Relaxed point defects in TiZr4N (C2/m)

Each is one defect in a periodic cell, named by the atoms that it adds and removes. Nearby atoms may have rearranged, and its site needn't be the most stable one. Unless it was free, the lattice is the bulk crystal's, which may come from another functional.

Cu in place of one Zr atom (CuN8Ti8Zr31), relaxed in r2SCAN:
48
Lattice="-2.8281 8.0271 -5.1227 -2.8281 -8.0271 -5.1227 -11.2316 0 -0.1429" pbc="T T T"
Zr -15.053 -1.512 -9.062
Ti -12.031 0.034 -9.127
Ti -6.45 -0.012 -9.078
Zr -15.075 1.575 -9.073
Zr -9.413 -1.503 -9.008
Zr -9.518 1.558 -8.963
Zr -13.05 1.542 -6.584
Zr -13.092 4.832 -6.562
Zr -13.172 -4.873 -6.537
Zr -10.299 -3.168 -6.486
Zr -13.073 -1.53 -6.541
Zr -7.464 -1.503 -6.504
Zr -7.477 1.537 -6.484
Zr -10.344 3.144 -6.498
Zr -7.535 4.869 -6.461
Zr -7.551 -4.861 -6.392
Zr -4.74 -3.149 -6.42
Ti -10.444 -0.013 -6.402
Zr -4.749 3.158 -6.401
Ti -4.848 0.005 -6.342
N -14.033 6.474 -5.284
N -8.425 -6.51 -5.241
N -11.223 -1.58 -5.22
N -5.65 -1.526 -5.156
N -11.235 1.509 -5.239
N -5.636 1.532 -5.151
N -8.426 6.511 -5.187
N -2.841 -6.5 -5.131
Ti -12.023 -0.032 -4.056
Zr -12.152 -3.225 -3.999
Ti -6.44 0.009 -3.977
Zr -12.186 3.136 -4.021
Zr -3.792 -4.88 -3.888
Zr -6.628 -3.106 -3.897
Zr -9.384 -1.559 -3.9
Zr -9.416 1.513 -3.897
Zr -6.562 3.136 -3.854
Zr -9.355 4.906 -3.936
Zr -3.754 4.88 -3.879
Cu -9.392 -4.818 -3.802
Zr -3.817 -1.541 -3.835
Zr -3.805 1.534 -3.828
Zr -1.784 -1.562 -1.362
Zr -7.44 -1.486 -1.385
Ti -10.432 -0.006 -1.324
Ti -4.812 -0.015 -1.292
Zr -1.851 1.497 -1.321
Zr -7.438 1.581 -1.328

Cu in place of one Ti atom (CuN8Ti7Zr32), relaxed in r2SCAN:
48
Lattice="-2.8281 8.0271 -5.1227 -2.8281 -8.0271 -5.1227 -11.2316 0 -0.1429" pbc="T T T"
Zr -15.08 -1.5 -9.072
Ti -6.456 0.003 -9.073
Zr -15.081 1.506 -9.072
Zr -9.49 -1.5 -8.975
Zr -9.49 1.507 -8.975
Cu -12.185 0 -8.947
Zr -13.045 -1.509 -6.553
Zr -13.044 1.515 -6.554
Zr -13.12 -4.874 -6.521
Zr -7.483 -4.84 -6.475
Zr -10.314 -3.149 -6.49
Zr -7.454 -1.511 -6.487
Zr -7.454 1.517 -6.487
Zr -10.313 3.154 -6.49
Zr -7.483 4.846 -6.475
Zr -13.119 4.88 -6.521
Zr -4.695 -3.135 -6.427
Ti -10.446 0.003 -6.397
Zr -4.695 3.141 -6.428
Ti -4.838 0.003 -6.329
N -8.418 -6.461 -5.24
N -11.23 -1.544 -5.221
N -5.623 -1.528 -5.155
N -5.622 1.534 -5.155
N -11.229 1.55 -5.222
N -8.418 6.468 -5.239
N -2.834 -6.49 -5.127
N -2.834 6.495 -5.127
Ti -12.033 0.003 -4.064
Zr -12.165 -3.153 -3.974
Ti -6.421 0.003 -3.958
Zr -12.165 3.159 -3.974
Zr -9.349 -4.933 -3.949
Zr -3.766 -4.883 -3.876
Zr -6.559 -3.13 -3.9
Zr -9.404 -1.523 -3.893
Zr -9.404 1.529 -3.894
Zr -6.558 3.136 -3.9
Zr -9.349 4.939 -3.948
Zr -3.765 4.889 -3.875
Zr -3.795 -1.524 -3.828
Zr -3.795 1.53 -3.828
Zr -7.432 -1.501 -1.383
Zr -7.433 1.506 -1.382
Zr -1.824 -1.524 -1.331
Ti -10.442 0.003 -1.329
Zr -1.825 1.529 -1.331
Ti -4.849 0.003 -1.235

Cu in place of one N atom (CuN7Ti8Zr32), relaxed in r2SCAN:
48
Lattice="-2.8281 8.0271 -5.1227 -2.8281 -8.0271 -5.1227 -11.2316 0 -0.1429" pbc="T T T"
Zr -15.104 -1.524 -9.089
Ti -12.013 0.043 -9.111
Zr -9.45 -1.512 -9
Ti -6.473 -0.041 -8.995
Zr -9.373 1.517 -9.018
Zr -14.734 1.454 -8.658
Zr -13.183 -4.393 -6.732
Zr -13.053 -1.414 -6.579
Zr -7.546 -4.882 -6.461
Zr -4.811 -3.157 -6.452
Zr -10.345 -3.106 -6.526
Zr -7.487 -1.533 -6.493
Zr -7.505 1.517 -6.459
Zr -10.275 3.134 -6.475
Zr -13.165 4.773 -6.515
Zr -7.526 4.903 -6.462
Ti -10.408 0.032 -6.403
Zr -13.007 1.558 -6.432
Zr -4.801 3.159 -6.372
Ti -4.897 0.001 -6.294
Cu -13.33 -6.441 -5.486
N -11.23 -1.519 -5.251
N -8.429 -6.482 -5.202
N -11.191 1.531 -5.178
N -8.455 6.535 -5.227
N -5.665 -1.532 -5.143
N -5.689 1.522 -5.105
N -2.884 6.443 -5.123
Ti -12.057 -0.039 -4.072
Zr -12.166 -3.177 -3.988
Zr -12.222 3.148 -3.98
Zr -9.382 4.952 -4.01
Zr -9.298 -4.883 -3.899
Zr -6.542 -3.154 -3.892
Zr -9.408 -1.584 -3.944
Zr -3.806 -1.55 -3.873
Ti -6.461 -0.014 -3.925
Zr -6.638 3.109 -3.853
Zr -3.826 4.872 -3.888
Zr -3.773 -4.864 -3.841
Zr -9.48 1.527 -3.775
Zr -3.837 1.516 -3.819
Ti -10.486 -0.347 -1.568
Zr -7.492 -1.531 -1.401
Zr -1.81 1.517 -1.406
Zr -1.895 -1.53 -1.336
Ti -4.874 0.022 -1.282
Zr -7.576 1.566 -1.229
